Relaxed point defects in SnV2O7 (Pa-3)

Each is one defect in a periodic cell, named by the atoms that it adds and removes. Nearby atoms may have rearranged, and its site needn't be the most stable one. Unless it was free, the lattice is the bulk crystal's, which may come from another functional.

One O vacancy (O55Sn8V16), relaxed in r2SCAN:
79
Lattice="-8.7705 -8.7705 0 0 8.7705 8.7705 -8.7705 0 -8.7705" pbc="T T T"
O -14.166 -4.965 -7.17
O -7.967 -0.434 -6.973
V -14.216 -5.412 -5.538
V -7.857 -0.902 -5.357
O -13.745 -7.026 -5.331
O -8.507 -2.448 -5.134
O -15.762 -5.158 -4.96
O -6.236 -0.86 -4.893
O -13.112 -4.369 -4.634
Sn -8.811 -4.348 -4.43
Sn -4.466 0.022 -4.392
O -8.761 0.258 -4.392
O -11.418 0.95 -3.856
O -12.486 -1.773 -3.786
O -9.41 2.894 -3.738
O -10.58 -3.785 -3.613
V -12.217 -3.408 -3.467
V -9.809 1.296 -3.411
O -7.862 -3.867 -2.698
O -5.342 0.68 -2.664
O -13.983 0.362 -2.558
O -7.948 5.002 -2.567
O -12.748 -3.785 -1.92
O -9.52 0.869 -1.784
V -7.679 -3.283 -1.125
O -8.308 -1.712 -0.978
V -5.414 0.981 -1.009
V -14.223 1.076 -1.044
O -13.773 2.702 -1.048
V -7.864 5.391 -0.944
O -6.049 -3.342 -0.686
O -4.878 2.543 -0.698
O -8.249 7.027 -0.747
O -15.837 0.925 -0.591
O -6.969 0.759 -0.383
O -6.332 5.052 -0.321
O -4.354 -0.174 -0.206
O -8.555 -4.355 -0.06
O -9.017 4.368 -0.057
Sn -8.807 -8.708 0.017
Sn -13.199 -4.356 -0.02
Sn -8.826 0.024 -0.042
O -13.247 0.216 0.144
O -11.276 -4.945 0.264
O -10.641 -0.745 0.43
O -1.782 -0.808 0.591
O -11.515 3.353 0.577
O -12.757 -2.492 0.685
O -9.386 -6.916 0.79
V -9.742 -5.264 0.894
O -3.789 -2.677 0.934
V -3.398 -1.035 0.992
V -12.221 -0.932 1.001
O -9.27 1.736 0.974
V -9.893 3.319 1.038
O -8.141 -0.912 1.785
O -4.883 3.794 1.862
O -9.612 -4.714 2.467
O -3.723 -0.372 2.512
O -9.746 3.931 2.605
O -12.329 -0.613 2.655
V -7.838 -1.198 3.401
V -5.398 3.43 3.418
O -7.028 3.826 3.577
O -5.187 1.78 3.737
O -6.243 -0.967 3.832
Sn -8.701 -4.001 4.237
O -8.899 -0.293 4.407
Sn -4.406 0.029 4.379
O -4.448 4.389 4.542
O -1.844 5.44 4.817
O -11.426 0.877 4.904
O -9.153 2.479 5.023
O -3.982 7.069 5.334
V -9.809 0.966 5.352
V -3.388 5.489 5.447
O -9.644 0.563 6.972
O -3.362 4.981 7.063
Sn -4.39 4.398 8.712
